Relaxed structures from a DFT study of Si at the coincidence interface of Mo(110) with Ru(0001)

They can include metastable forms and reference structures, such as a clean host or a free molecule. Learned potentials proposed many of the starting structures, and made any amorphous part.

A periodic cell (Mo89Ru64Si), relaxed in r2SCAN with the first 31 atoms held:
154
Lattice="-5.4571 -7.7175 0 11.8238 -2.5725 0 -0.0549 -0.0776 21.9907" pbc="T T T"
Ru -0.762 -8.306 18.39
Ru -5.352 -7.652 18.4
Ru 6.519 -7.525 18.443
Ru 1.784 -7.045 18.424
Ru 4.373 -6.079 18.427
Ru -0.421 -5.485 18.424
Ru 6.842 -4.699 18.4
Ru 9.372 -3.754 18.443
Ru 4.514 -3.25 18.439
Ru -0.374 -2.723 18.427
Ru 2.247 -1.646 18.439
Ru 4.053 -8.742 18.524
Ru -2.884 -6.584 18.488
Ru 9.046 -6.485 18.524
Ru 7.026 -2.016 18.488
Ru 2.083 -4.283 18.559
Mo -3.232 -7.916 20.695
Mo 2.267 -7.928 20.73
Mo 4.991 -7.882 20.741
Mo 7.729 -7.918 20.704
Mo -0.415 -7.815 20.73
Mo 1.317 -5.367 20.724
Mo 6.768 -5.431 20.709
Mo -1.415 -5.324 20.73
Mo 4.039 -5.251 20.724
Mo 9.545 -5.314 20.741
Mo 0.518 -2.761 20.724
Mo 5.887 -2.788 20.695
Mo 11.262 -2.821 20.709
Mo 3.181 -2.73 20.727
Mo 8.598 -2.744 20.704
Mo 1.386 -9.134 0.949
Mo -2.258 -6.558 0.949
Mo 4.108 -9.14 0.96
Mo 6.836 -9.142 0.955
Mo 0.481 -6.552 0.982
Mo 3.203 -6.554 0.964
Mo 5.93 -6.566 0.966
Mo 8.653 -6.565 0.96
Mo -0.43 -3.984 0.963
Mo 2.297 -3.979 0.972
Mo 5.027 -3.984 0.953
Mo 7.743 -3.995 0.955
Mo 10.473 -3.991 0.967
Mo 1.385 -1.406 0.954
Mo 4.12 -1.403 0.954
Mo -3.175 -7.861 3.186
Mo -0.443 -7.857 3.18
Mo 2.286 -7.864 3.187
Mo 5.012 -7.863 3.191
Mo 7.738 -7.865 3.187
Mo -1.358 -5.287 3.187
Mo 1.375 -5.287 3.184
Mo 4.106 -5.287 3.188
Mo 6.83 -5.293 3.181
Mo 9.558 -5.29 3.191
Mo 0.465 -2.712 3.188
Mo 3.195 -2.712 3.182
Mo 5.922 -2.718 3.185
Mo 8.646 -2.719 3.187
Mo 11.374 -2.719 3.181
Mo 1.366 -9.163 5.412
Mo 4.094 -9.164 5.417
Mo 6.827 -9.172 5.428
Mo -2.275 -6.587 5.409
Mo 0.459 -6.585 5.404
Mo 3.184 -6.587 5.418
Mo 5.911 -6.595 5.422
Mo 8.637 -6.589 5.417
Mo -0.451 -4.015 5.418
Mo 2.274 -4.017 5.407
Mo 5.009 -4.021 5.41
Mo 7.72 -4.014 5.428
Mo 10.456 -4.021 5.421
Mo 1.358 -1.439 5.412
Mo 4.096 -1.442 5.398
Mo -0.466 -7.885 7.6
Mo 2.269 -7.894 7.644
Mo 4.987 -7.892 7.637
Mo 7.725 -7.896 7.647
Mo -1.377 -5.318 7.644
Mo 1.355 -5.319 7.628
Mo 9.541 -5.325 7.635
Mo 3.168 -2.759 7.604
Mo 8.628 -2.745 7.647
Mo -3.177 -7.913 7.662
Mo 4.082 -5.32 7.653
Mo 6.811 -5.331 7.653
Mo 11.346 -2.75 7.655
Mo 0.443 -2.747 7.654
Mo 5.878 -2.739 7.664
Si 4.098 -1.442 9.626
Mo 0.396 -6.678 9.84
Mo 6.809 -9.221 9.857
Mo 4.077 -9.13 9.88
Mo 5.896 -6.717 9.868
Mo -2.342 -6.64 9.886
Mo 8.677 -6.595 9.877
Mo 3.147 -6.546 9.868
Mo 10.348 -4.083 9.871
Mo -0.402 -4.044 9.867
Mo 2.264 -4.033 9.898
Mo 4.968 -4.019 9.888
Mo 7.685 -4.05 9.858
Mo 1.377 -1.479 9.885
Mo 6.803 -1.526 9.884
Ru 1.16 -5.584 12.025
Ru 3.815 -1.824 11.972
Ru -3.882 -7.823 12.12
Ru 8.089 -7.759 12.055
Ru 3.654 -4.581 12.13
Ru 6.186 -3.365 12.118
Ru 1.273 -2.9 12.127
Ru 8.624 -2.349 12.059
Ru 5.667 -8.844 12.163
Ru 0.852 -8.26 12.152
Ru 3.427 -7.316 12.178
Ru -1.259 -6.763 12.153
Ru 5.888 -5.979 12.187
Ru 8.407 -4.997 12.163
Ru -1.229 -4.019 12.175
Ru -0.793 -1.253 12.191
Ru -0.727 -8.254 14.201
Ru 1.819 -7.054 14.234
Ru -0.444 -5.452 14.234
Ru 4.533 -3.225 14.205
Ru 2.26 -1.618 14.204
Ru 6.39 -10.245 14.263
Ru 4.072 -8.729 14.291
Ru 6.571 -7.53 14.253
Ru -2.931 -6.576 14.252
Ru 9.049 -6.46 14.29
Ru 4.309 -5.977 14.257
Ru 6.848 -4.782 14.261
Ru 2.055 -4.321 14.258
Ru 9.346 -3.705 14.253
Ru -0.258 -2.746 14.258
Ru 7.047 -2.055 14.252
Ru 5.651 -8.83 16.344
Ru 0.872 -8.347 16.325
Ru -3.818 -7.889 16.295
Ru 8.146 -7.751 16.327
Ru -1.348 -6.777 16.325
Ru 5.92 -6.079 16.34
Ru 1.15 -5.6 16.29
Ru 8.428 -5.007 16.345
Ru 3.635 -4.54 16.329
Ru 6.106 -3.331 16.293
Ru 1.321 -2.904 16.328
Ru 8.614 -2.293 16.328
Ru 3.814 -1.831 16.299
Ru -0.892 -1.262 16.34
Ru 3.373 -7.276 16.353
Ru -1.172 -4.062 16.352

A periodic cell (Mo89Ru64Si), relaxed in r2SCAN with the first 31 atoms held:
154
Lattice="-5.4571 -7.7175 0 11.8238 -2.5725 0 -0.0549 -0.0776 21.9907" pbc="T T T"
Ru -0.762 -8.306 18.39
Ru -5.352 -7.652 18.4
Ru 6.519 -7.525 18.443
Ru 1.784 -7.045 18.424
Ru 4.373 -6.079 18.427
Ru -0.421 -5.485 18.424
Ru 6.842 -4.699 18.4
Ru 9.372 -3.754 18.443
Ru 4.514 -3.25 18.439
Ru -0.374 -2.723 18.427
Ru 2.247 -1.646 18.439
Ru 4.053 -8.742 18.524
Ru -2.884 -6.584 18.488
Ru 9.046 -6.485 18.524
Ru 7.026 -2.016 18.488
Ru 2.083 -4.283 18.559
Mo -3.232 -7.916 20.695
Mo 2.267 -7.928 20.73
Mo 4.991 -7.882 20.741
Mo 7.729 -7.918 20.704
Mo -0.415 -7.815 20.73
Mo 1.317 -5.367 20.724
Mo 6.768 -5.431 20.709
Mo -1.415 -5.324 20.73
Mo 4.039 -5.251 20.724
Mo 9.545 -5.314 20.741
Mo 0.518 -2.761 20.724
Mo 5.887 -2.788 20.695
Mo 11.262 -2.821 20.709
Mo 3.181 -2.73 20.727
Mo 8.598 -2.744 20.704
Mo -2.229 -6.541 0.947
Mo 1.41 -9.115 0.951
Mo 4.134 -9.12 0.96
Mo 6.863 -9.122 0.954
Mo 0.507 -6.535 0.982
Mo 3.225 -6.535 0.967
Mo 5.952 -6.544 0.963
Mo 8.679 -6.546 0.959
Mo -0.401 -3.969 0.965
Mo 2.324 -3.962 0.971
Mo 5.053 -3.965 0.955
Mo 7.767 -3.975 0.953
Mo 10.5 -3.972 0.967
Mo 1.413 -1.39 0.953
Mo 4.146 -1.386 0.955
Mo -3.121 -7.826 3.187
Mo -0.39 -7.823 3.187
Mo 2.335 -7.825 3.19
Mo 5.059 -7.825 3.188
Mo 7.789 -7.827 3.175
Mo -1.304 -5.25 3.188
Mo 1.429 -5.25 3.193
Mo 6.878 -5.254 3.182
Mo 9.609 -5.254 3.184
Mo 4.154 -5.248 3.192
Mo 0.521 -2.677 3.185
Mo 3.249 -2.676 3.187
Mo 5.972 -2.678 3.191
Mo 8.695 -2.68 3.183
Mo 11.427 -2.683 3.175
Mo 1.449 -9.113 5.432
Mo 4.165 -9.105 5.41
Mo 6.899 -9.104 5.4
Mo -2.196 -6.535 5.411
Mo 0.535 -6.535 5.425
Mo 3.261 -6.531 5.428
Mo 5.986 -6.535 5.418
Mo 8.712 -6.538 5.402
Mo -0.373 -3.965 5.412
Mo 2.348 -3.955 5.434
Mo 5.079 -3.962 5.423
Mo 7.802 -3.96 5.414
Mo 10.534 -3.965 5.391
Mo 1.445 -1.391 5.409
Mo 4.174 -1.387 5.427
Mo -3.086 -7.817 7.644
Mo -0.364 -7.813 7.632
Mo 5.088 -7.82 7.645
Mo 7.827 -7.818 7.623
Mo 6.911 -5.251 7.649
Mo 9.638 -5.258 7.595
Mo -1.275 -5.239 7.644
Mo 11.464 -2.659 7.596
Mo 2.372 -7.817 7.663
Mo 1.459 -5.242 7.653
Mo 4.186 -5.246 7.659
Mo 0.533 -2.657 7.654
Mo 3.285 -2.668 7.661
Mo 6 -2.673 7.661
Mo 8.756 -2.691 7.664
Si 10.55 -3.973 9.608
Mo 6.907 -9.139 9.846
Mo 0.513 -6.564 9.845
Mo 1.488 -9.151 9.881
Mo 4.2 -9.117 9.903
Mo 6.054 -6.629 9.856
Mo -2.243 -6.513 9.867
Mo 3.31 -6.471 9.893
Mo 8.781 -6.481 9.873
Mo 2.352 -3.955 9.898
Mo 5.085 -3.995 9.892
Mo -0.315 -3.898 9.882
Mo 7.856 -3.949 9.867
Mo 1.449 -1.409 9.874
Mo 4.25 -1.295 9.868
Ru 8.062 -7.75 12.022
Ru -0.909 -1.298 11.996
Ru 5.65 -8.833 12.145
Ru -3.897 -7.833 12.107
Ru 1.126 -5.589 12.067
Ru 3.609 -4.572 12.145
Ru 6.155 -3.365 12.114
Ru 1.262 -2.911 12.127
Ru 8.55 -2.313 12.091
Ru 0.794 -8.313 12.155
Ru 3.33 -7.357 12.177
Ru -1.318 -6.827 12.156
Ru 5.783 -6.014 12.195
Ru 8.324 -5.018 12.162
Ru -1.272 -4.117 12.159
Ru 3.708 -1.923 12.151
Ru 6.335 -10.289 14.191
Ru -0.759 -8.271 14.241
Ru 6.543 -7.542 14.245
Ru 1.768 -7.064 14.242
Ru -2.962 -6.587 14.24
Ru -0.473 -5.481 14.233
Ru 9.317 -3.723 14.214
Ru -0.312 -2.75 14.205
Ru 2.183 -1.618 14.247
Ru 4.054 -8.736 14.291
Ru 9.029 -6.469 14.285
Ru 4.255 -6.001 14.268
Ru 6.803 -4.806 14.256
Ru 2.026 -4.324 14.268
Ru 4.525 -3.268 14.254
Ru 7.017 -2.06 14.255
Ru 5.646 -8.852 16.331
Ru 0.855 -8.359 16.336
Ru -3.859 -7.879 16.293
Ru 8.13 -7.753 16.318
Ru -1.375 -6.783 16.33
Ru 5.899 -6.093 16.341
Ru 1.128 -5.605 16.3
Ru 8.413 -5.008 16.337
Ru 3.611 -4.557 16.342
Ru -1.186 -4.061 16.34
Ru 10.908 -3.844 16.326
Ru 6.106 -3.342 16.304
Ru 1.281 -2.913 16.326
Ru 8.606 -2.308 16.316
Ru 3.788 -1.84 16.309
Ru 3.356 -7.289 16.355

A periodic cell (Mo89Ru64Si), relaxed in r2SCAN with the first 31 atoms held:
154
Lattice="-5.4571 -7.7175 0 11.8238 -2.5725 0 -0.0549 -0.0776 21.9907" pbc="T T T"
Ru -0.762 -8.306 18.39
Ru -5.352 -7.652 18.4
Ru 6.519 -7.525 18.443
Ru 1.784 -7.045 18.424
Ru 4.373 -6.079 18.427
Ru -0.421 -5.485 18.424
Ru 6.842 -4.699 18.4
Ru 9.372 -3.754 18.443
Ru 4.514 -3.25 18.439
Ru -0.374 -2.723 18.427
Ru 2.247 -1.646 18.439
Ru 4.053 -8.742 18.524
Ru -2.884 -6.584 18.488
Ru 9.046 -6.485 18.524
Ru 7.026 -2.016 18.488
Ru 2.083 -4.283 18.559
Mo -3.232 -7.916 20.695
Mo 2.267 -7.928 20.73
Mo 4.991 -7.882 20.741
Mo 7.729 -7.918 20.704
Mo -0.415 -7.815 20.73
Mo 1.317 -5.367 20.724
Mo 6.768 -5.431 20.709
Mo -1.415 -5.324 20.73
Mo 4.039 -5.251 20.724
Mo 9.545 -5.314 20.741
Mo 0.518 -2.761 20.724
Mo 5.887 -2.788 20.695
Mo 11.262 -2.821 20.709
Mo 3.181 -2.73 20.727
Mo 8.598 -2.744 20.704
Mo 1.386 -9.12 0.951
Mo 4.109 -9.126 0.961
Mo 6.835 -9.126 0.951
Mo 5.929 -6.551 0.967
Mo 8.653 -6.55 0.958
Mo -2.257 -6.546 0.951
Mo 0.481 -6.539 0.98
Mo 3.201 -6.539 0.967
Mo -0.428 -3.973 0.967
Mo 2.298 -3.967 0.972
Mo 5.026 -3.97 0.955
Mo 7.743 -3.981 0.954
Mo 10.474 -3.978 0.965
Mo 1.386 -1.394 0.955
Mo 4.122 -1.392 0.951
Mo -3.17 -7.836 3.181
Mo -0.441 -7.83 3.186
Mo 2.287 -7.835 3.188
Mo 5.009 -7.834 3.19
Mo 7.74 -7.838 3.184
Mo -1.356 -5.259 3.184
Mo 1.379 -5.261 3.191
Mo 4.105 -5.258 3.19
Mo 6.83 -5.265 3.18
Mo 9.559 -5.263 3.185
Mo 0.469 -2.685 3.188
Mo 3.196 -2.685 3.188
Mo 5.922 -2.689 3.19
Mo 8.648 -2.693 3.186
Mo 11.378 -2.694 3.182
Mo 1.367 -9.123 5.417
Mo 4.094 -9.123 5.415
Mo 6.823 -9.128 5.412
Mo -2.274 -6.554 5.406
Mo 5.909 -6.553 5.416
Mo 8.639 -6.55 5.408
Mo 0.46 -6.549 5.414
Mo 3.178 -6.54 5.434
Mo -0.448 -3.976 5.402
Mo 2.281 -3.974 5.425
Mo 5.005 -3.977 5.416
Mo 7.735 -3.983 5.423
Mo 10.459 -3.98 5.414
Mo 1.369 -1.402 5.412
Mo 4.098 -1.402 5.424
Mo 7.72 -7.851 7.629
Mo -3.188 -7.842 7.645
Mo -0.456 -7.831 7.629
Mo 2.277 -7.838 7.648
Mo 4.994 -7.845 7.634
Mo -1.372 -5.273 7.62
Mo 6.802 -5.274 7.641
Mo 9.553 -5.29 7.633
Mo 0.448 -2.679 7.633
Mo 8.631 -2.693 7.641
Mo 11.354 -2.702 7.641
Mo 4.097 -5.265 7.658
Mo 1.335 -5.239 7.667
Mo 3.189 -2.686 7.654
Mo 5.905 -2.69 7.657
Si -0.424 -3.972 9.711
Mo 6.813 -9.169 9.85
Mo 8.656 -6.537 9.835
Mo 7.71 -4.009 9.844
Mo 1.379 -9.175 9.872
Mo 4.104 -9.102 9.874
Mo 5.922 -6.666 9.868
Mo 0.421 -6.565 9.851
Mo -2.333 -6.536 9.88
Mo 3.161 -6.493 9.873
Mo 2.265 -3.99 9.886
Mo 4.972 -3.975 9.9
Mo 10.357 -4.04 9.867
Mo 1.341 -1.461 9.89
Mo 4.143 -1.303 9.859
Ru 8.088 -7.756 12.034
Ru -1.184 -4.052 12.003
Ru 8.629 -2.359 12.046
Ru -3.857 -7.844 12.11
Ru -1.29 -6.839 12.15
Ru 1.193 -5.633 12.073
Ru 8.403 -5.007 12.149
Ru 3.642 -4.594 12.134
Ru 6.192 -3.369 12.112
Ru 1.29 -2.901 12.127
Ru 5.678 -8.864 12.162
Ru 0.826 -8.305 12.156
Ru 3.414 -7.346 12.164
Ru 5.879 -5.995 12.194
Ru 3.787 -1.924 12.171
Ru -0.787 -1.263 12.198
Ru -0.723 -8.269 14.236
Ru 6.576 -7.54 14.246
Ru 1.814 -7.07 14.229
Ru -2.927 -6.584 14.239
Ru -0.446 -5.463 14.197
Ru -2.738 -3.908 14.243
Ru -0.271 -2.777 14.229
Ru 2.224 -1.635 14.243
Ru 4.077 -8.742 14.288
Ru -5.432 -7.683 14.262
Ru 4.308 -5.998 14.262
Ru 6.853 -4.797 14.258
Ru 2.053 -4.333 14.271
Ru 9.35 -3.719 14.25
Ru 4.558 -3.28 14.26
Ru 7.054 -2.066 14.25
Ru 5.656 -8.837 16.344
Ru 0.877 -8.359 16.331
Ru -3.82 -7.882 16.299
Ru 8.154 -7.746 16.311
Ru -1.349 -6.776 16.32
Ru 5.923 -6.088 16.341
Ru 1.14 -5.612 16.288
Ru 8.435 -5.025 16.331
Ru 3.627 -4.561 16.339
Ru -1.17 -4.072 16.341
Ru 6.126 -3.34 16.305
Ru 1.306 -2.919 16.331
Ru 8.62 -2.303 16.325
Ru 3.811 -1.845 16.311
Ru -0.889 -1.275 16.335
Ru 3.374 -7.288 16.351

A periodic cell (Mo89Ru64Si), relaxed in r2SCAN with the first 31 atoms held:
154
Lattice="-5.4571 -7.7175 0 11.8238 -2.5725 0 -0.0549 -0.0776 21.9907" pbc="T T T"
Ru -0.762 -8.306 18.39
Ru -5.352 -7.652 18.4
Ru 6.519 -7.525 18.443
Ru 1.784 -7.045 18.424
Ru 4.373 -6.079 18.427
Ru -0.421 -5.485 18.424
Ru 6.842 -4.699 18.4
Ru 9.372 -3.754 18.443
Ru 4.514 -3.25 18.439
Ru -0.374 -2.723 18.427
Ru 2.247 -1.646 18.439
Ru 4.053 -8.742 18.524
Ru -2.884 -6.584 18.488
Ru 9.046 -6.485 18.524
Ru 7.026 -2.016 18.488
Ru 2.083 -4.283 18.559
Mo -3.232 -7.916 20.695
Mo 2.267 -7.928 20.73
Mo 4.991 -7.882 20.741
Mo 7.729 -7.918 20.704
Mo -0.415 -7.815 20.73
Mo 1.317 -5.367 20.724
Mo 6.768 -5.431 20.709
Mo -1.415 -5.324 20.73
Mo 4.039 -5.251 20.724
Mo 9.545 -5.314 20.741
Mo 0.518 -2.761 20.724
Mo 5.887 -2.788 20.695
Mo 11.262 -2.821 20.709
Mo 3.181 -2.73 20.727
Mo 8.598 -2.744 20.704
Mo 1.399 -9.114 0.951
Mo 4.122 -9.119 0.96
Mo 6.851 -9.121 0.956
Mo -2.244 -6.537 0.95
Mo 0.494 -6.532 0.985
Mo 3.214 -6.532 0.967
Mo 5.943 -6.545 0.969
Mo 8.668 -6.545 0.96
Mo -0.414 -3.966 0.966
Mo 2.311 -3.959 0.973
Mo 5.043 -3.965 0.95
Mo 7.756 -3.974 0.955
Mo 10.489 -3.972 0.968
Mo 1.397 -1.385 0.951
Mo 4.133 -1.384 0.955
Mo -3.143 -7.822 3.191
Mo -0.414 -7.815 3.183
Mo 2.314 -7.822 3.185
Mo 5.036 -7.822 3.189
Mo 7.767 -7.825 3.186
Mo 6.857 -5.254 3.182
Mo 9.587 -5.251 3.188
Mo -1.33 -5.246 3.185
Mo 1.405 -5.244 3.192
Mo 4.13 -5.244 3.192
Mo 0.497 -2.674 3.194
Mo 3.226 -2.669 3.18
Mo 5.947 -2.673 3.192
Mo 8.674 -2.678 3.185
Mo 11.401 -2.679 3.182
Mo 1.405 -9.103 5.414
Mo 4.124 -9.096 5.423
Mo 6.861 -9.107 5.413
Mo -2.231 -6.531 5.416
Mo 0.498 -6.527 5.405
Mo 3.226 -6.525 5.421
Mo 5.951 -6.532 5.416
Mo 8.691 -6.538 5.423
Mo -0.41 -3.953 5.418
Mo 2.319 -3.953 5.426
Mo 5.043 -3.957 5.416
Mo 7.768 -3.96 5.413
Mo 10.498 -3.96 5.418
Mo 1.405 -1.384 5.416
Mo 4.132 -1.386 5.42
Mo -3.142 -7.814 7.649
Mo -0.4 -7.805 7.622
Mo 5.048 -7.819 7.629
Mo 7.769 -7.817 7.633
Mo 6.861 -5.251 7.639
Mo 1.417 -5.223 7.637
Mo 9.589 -5.243 7.627
Mo 5.955 -2.668 7.649
Mo 8.681 -2.674 7.636
Mo 11.403 -2.676 7.641
Mo 3.243 -2.645 7.65
Mo 2.3 -7.785 7.671
Mo -1.287 -5.247 7.671
Mo 4.147 -5.236 7.657
Mo 0.501 -2.658 7.657
Mo 6.859 -9.131 9.847
Si 0.452 -6.595 9.798
Mo 7.748 -3.968 9.844
Mo 1.437 -9.164 9.863
Mo 4.137 -9.053 9.869
Mo 5.973 -6.624 9.871
Mo -2.299 -6.52 9.858
Mo 3.218 -6.459 9.857
Mo 8.727 -6.509 9.868
Mo 5.029 -3.971 9.891
Mo 10.409 -3.979 9.872
Mo -0.344 -3.941 9.856
Mo 2.327 -3.94 9.882
Mo 1.401 -1.403 9.891
Mo 4.235 -1.239 9.879
Ru 1.14 -5.612 11.896
Ru 8.077 -7.768 12.026
Ru 8.622 -2.364 12.027
Ru 0.821 -8.332 12.133
Ru -3.896 -7.846 12.12
Ru -1.316 -6.819 12.132
Ru 3.635 -4.612 12.127
Ru 6.17 -3.388 12.118
Ru 1.25 -2.927 12.125
Ru 3.734 -1.941 12.144
Ru 5.664 -8.88 12.156
Ru 3.388 -7.347 12.167
Ru 5.851 -6.011 12.207
Ru 8.374 -5.011 12.155
Ru -1.244 -4.071 12.165
Ru -0.809 -1.299 12.208
Ru -0.739 -8.273 14.222
Ru 6.558 -7.552 14.249
Ru 1.786 -7.068 14.211
Ru -2.932 -6.592 14.225
Ru -0.447 -5.489 14.211
Ru 2.031 -4.354 14.24
Ru 9.33 -3.725 14.25
Ru 4.534 -3.283 14.247
Ru 7.033 -2.063 14.225
Ru 2.205 -1.636 14.246
Ru 6.377 -10.265 14.269
Ru 4.068 -8.747 14.285
Ru 9.035 -6.47 14.283
Ru 4.285 -6.007 14.266
Ru 6.834 -4.803 14.267
Ru -0.277 -2.779 14.266
Ru 5.643 -8.84 16.344
Ru 0.867 -8.359 16.324
Ru -3.827 -7.885 16.301
Ru 8.14 -7.762 16.318
Ru 3.359 -7.291 16.344
Ru -1.357 -6.787 16.323
Ru 5.911 -6.093 16.343
Ru 1.137 -5.618 16.282
Ru 8.422 -5.018 16.345
Ru 3.614 -4.562 16.333
Ru -1.181 -4.08 16.344
Ru 10.92 -3.847 16.343
Ru 6.113 -3.338 16.299
Ru 1.308 -2.931 16.332
Ru 8.605 -2.304 16.319
Ru 3.808 -1.841 16.301

A periodic cell (Mo89Ru64Si), relaxed in r2SCAN with the first 31 atoms held:
154
Lattice="-5.4571 -7.7175 0 11.8238 -2.5725 0 -0.0549 -0.0776 21.9907" pbc="T T T"
Ru -0.762 -8.306 18.39
Ru -5.352 -7.652 18.4
Ru 6.519 -7.525 18.443
Ru 1.784 -7.045 18.424
Ru 4.373 -6.079 18.427
Ru -0.421 -5.485 18.424
Ru 6.842 -4.699 18.4
Ru 9.372 -3.754 18.443
Ru 4.514 -3.25 18.439
Ru -0.374 -2.723 18.427
Ru 2.247 -1.646 18.439
Ru 4.053 -8.742 18.524
Ru -2.884 -6.584 18.488
Ru 9.046 -6.485 18.524
Ru 7.026 -2.016 18.488
Ru 2.083 -4.283 18.559
Mo -3.232 -7.916 20.695
Mo 2.267 -7.928 20.73
Mo 4.991 -7.882 20.741
Mo 7.729 -7.918 20.704
Mo -0.415 -7.815 20.73
Mo 1.317 -5.367 20.724
Mo 6.768 -5.431 20.709
Mo -1.415 -5.324 20.73
Mo 4.039 -5.251 20.724
Mo 9.545 -5.314 20.741
Mo 0.518 -2.761 20.724
Mo 5.887 -2.788 20.695
Mo 11.262 -2.821 20.709
Mo 3.181 -2.73 20.727
Mo 8.598 -2.744 20.704
Mo 1.4 -9.118 0.95
Mo 4.123 -9.123 0.961
Mo 6.85 -9.124 0.955
Mo -2.244 -6.541 0.952
Mo 0.495 -6.536 0.981
Mo 3.214 -6.536 0.968
Mo 5.944 -6.549 0.967
Mo 8.668 -6.547 0.961
Mo -0.413 -3.968 0.967
Mo 2.314 -3.964 0.968
Mo 5.04 -3.967 0.954
Mo 7.756 -3.979 0.955
Mo 10.486 -3.972 0.963
Mo 1.399 -1.391 0.955
Mo 4.133 -1.387 0.953
Mo -3.145 -7.829 3.188
Mo -0.414 -7.825 3.182
Mo 2.312 -7.829 3.186
Mo 5.039 -7.83 3.189
Mo 7.766 -7.831 3.186
Mo -1.329 -5.255 3.186
Mo 1.402 -5.252 3.193
Mo 4.135 -5.254 3.189
Mo 6.855 -5.26 3.181
Mo 9.588 -5.26 3.189
Mo 0.493 -2.68 3.181
Mo 3.222 -2.677 3.189
Mo 5.948 -2.682 3.187
Mo 8.673 -2.686 3.186
Mo 11.406 -2.689 3.182
Mo 1.4 -9.11 5.42
Mo 4.135 -9.114 5.408
Mo 6.864 -9.117 5.419
Mo 5.96 -6.55 5.431
Mo -2.231 -6.542 5.403
Mo 0.498 -6.538 5.412
Mo 3.228 -6.536 5.419
Mo 8.681 -6.542 5.413
Mo -0.408 -3.963 5.418
Mo 2.319 -3.963 5.423
Mo 5.045 -3.97 5.417
Mo 7.768 -3.971 5.412
Mo 10.5 -3.972 5.418
Mo 1.404 -1.395 5.418
Mo 4.137 -1.395 5.418
Mo -3.133 -7.839 7.644
Mo -0.416 -7.81 7.622
Mo 2.333 -7.826 7.636
Mo 5.036 -7.828 7.632
Mo 6.86 -5.264 7.642
Mo 9.589 -5.256 7.628
Mo -1.32 -5.243 7.638
Mo 1.418 -5.243 7.634
Mo 3.233 -2.673 7.649
Mo 5.957 -2.687 7.648
Mo 8.678 -2.685 7.639
Mo 11.401 -2.686 7.64
Mo 7.812 -7.855 7.66
Mo 4.14 -5.25 7.657
Mo 0.5 -2.677 7.65
Mo 6.862 -9.143 9.84
Mo 0.472 -6.573 9.805
Si -2.286 -6.505 9.797
Mo 4.2 -1.287 9.844
Mo 1.411 -9.149 9.859
Mo 4.145 -9.078 9.869
Mo 5.991 -6.648 9.857
Mo 3.221 -6.474 9.88
Mo 8.721 -6.511 9.872
Mo 2.306 -3.963 9.896
Mo 5.015 -3.965 9.894
Mo 7.756 -3.981 9.85
Mo 10.408 -3.981 9.863
Mo -0.362 -3.947 9.874
Mo 1.406 -1.407 9.889
Ru 8.091 -7.791 12.027
Ru -1.356 -6.801 12.043
Ru 1.153 -5.602 12.041
Ru 8.626 -2.367 12.028
Ru 5.672 -8.875 12.149
Ru 0.797 -8.296 12.127
Ru -3.905 -7.826 12.112
Ru 3.634 -4.587 12.136
Ru 6.177 -3.365 12.112
Ru 1.265 -2.918 12.147
Ru 3.737 -1.927 12.143
Ru 3.37 -7.351 12.166
Ru 5.838 -5.994 12.179
Ru 8.383 -4.998 12.165
Ru -1.242 -4.051 12.164
Ru -0.824 -1.297 12.21
Ru -0.754 -8.25 14.197
Ru 6.565 -7.539 14.229
Ru 1.787 -7.07 14.225
Ru -2.938 -6.586 14.231
Ru -0.464 -5.494 14.201
Ru 4.543 -3.271 14.246
Ru 7.038 -2.058 14.236
Ru 6.379 -10.262 14.26
Ru 4.067 -8.741 14.284
Ru 9.039 -6.468 14.289
Ru 4.287 -6 14.26
Ru 6.831 -4.798 14.258
Ru 2.044 -4.337 14.265
Ru 9.33 -3.716 14.253
Ru -0.277 -2.773 14.265
Ru 2.212 -1.622 14.253
Ru 5.647 -8.836 16.336
Ru 0.859 -8.358 16.323
Ru -3.83 -7.877 16.302
Ru 8.142 -7.759 16.315
Ru 3.364 -7.288 16.349
Ru -1.362 -6.783 16.321
Ru 5.911 -6.092 16.341
Ru 1.131 -5.611 16.286
Ru 8.419 -5.014 16.344
Ru 3.621 -4.558 16.335
Ru -1.18 -4.077 16.343
Ru 10.922 -3.843 16.346
Ru 6.116 -3.336 16.299
Ru 1.308 -2.923 16.337
Ru 8.608 -2.299 16.321
Ru 3.81 -1.836 16.298
